Relaxed point defects in Sr3La3Zn2RuO12 (Cm)

Each is one defect in a periodic cell, named by the atoms that it adds and removes. Nearby atoms may have rearranged, and its site needn't be the most stable one. Unless it was free, the lattice is the bulk crystal's, which may come from another functional.

One interstitial He atom (HeLa6O24Ru2Sr6Zn4), relaxed in r2SCAN with the lattice free:
43
Lattice="-6.3356 -2.7734 0.0061 -6.3142 0.0035 8.3432 -12.6432 11.133 16.6802" pbc="T T T"
O -4.071 -0.07 2.614
O -8.057 -1.346 4.11
O -10.123 -0.118 5.389
Ru -8.138 -0.008 5.496
O -6.131 0.055 5.511
O -8.282 1.352 6.851
He -11.279 1.465 6.878
Sr -6.316 0.011 8.31
Zn -8.092 2.776 8.261
La -9.831 -0.155 8.454
O -12.145 -0.144 8.488
O -10.27 3.083 8.476
O -8.183 1.381 9.685
O -8.015 4.159 9.693
La -12.665 -0.011 10.905
La -9.858 2.809 10.936
O -10.371 5.546 10.934
Zn -14.289 2.791 11.054
O -12.163 2.763 11.153
O -14.497 4.229 12.443
O -14.485 1.362 12.466
O -12.427 5.675 13.59
Sr -12.609 2.708 13.753
Sr -16.211 2.854 13.752
Ru -14.399 5.573 13.836
O -16.412 5.503 13.997
O -14.236 4.187 15.159
O -14.382 6.924 15.19
Zn -14.335 8.341 16.608
Sr -18.984 2.861 16.74
La -16.175 5.507 16.721
O -18.486 5.631 16.694
O -16.57 8.441 16.772
O -14.407 6.97 18.033
O -14.402 9.723 18.045
La -18.975 5.628 19.3
La -16.179 8.32 19.251
Zn -20.646 8.352 19.416
O -18.494 8.259 19.498
O -20.911 6.919 20.808
Sr -22.56 8.352 22.179
Sr -18.91 8.358 22.19
O -20.776 9.758 23.521

One interstitial H atom (HLa6O24Ru2Sr6Zn4, net moment 1 μB), relaxed in r2SCAN with the lattice free:
43
Lattice="-6.4337 -2.7721 -0.0192 -6.4003 0.0552 8.2795 -12.8038 11.2041 16.6309" pbc="T T T"
Zn -2.112 0.102 2.634
La -6.311 0.032 2.746
O -4.104 -0.366 2.915
O -8.131 -1.247 3.884
O -6.119 0.065 5.393
O -10.29 0.013 5.499
Ru -8.181 0.04 5.455
Sr -6.366 2.76 5.467
O -8.255 1.353 6.936
La -9.969 -0.202 8.117
O -10.597 3.191 8.054
Zn -7.886 2.761 8.308
O -12.32 -0.1 8.471
H -10.026 2.543 8.519
O -9.027 1.553 9.508
O -8.22 4.18 9.673
O -10.546 5.549 10.865
Zn -14.35 2.854 11
O -12.279 2.6 11.103
La -9.973 3.076 11.13
O -14.649 4.306 12.373
O -14.679 1.553 12.475
O -12.565 5.637 13.64
Sr -16.41 2.911 13.831
Ru -14.549 5.62 13.776
O -16.583 5.616 13.854
O -14.481 4.237 15.123
O -14.552 6.952 15.159
Zn -14.438 8.43 16.533
Sr -12.737 11.132 16.545
La -16.385 5.717 16.639
Sr -12.893 5.668 16.613
O -18.718 5.798 16.617
O -16.74 8.419 16.616
O -14.614 9.936 17.897
O -14.531 7.093 17.974
La -19.24 5.898 19.192
La -16.362 8.419 19.216
O -18.652 8.285 19.299
O -20.987 7.06 20.709
Sr -19.161 8.479 21.971
Sr -22.827 8.392 22.069
O -20.986 9.769 23.298
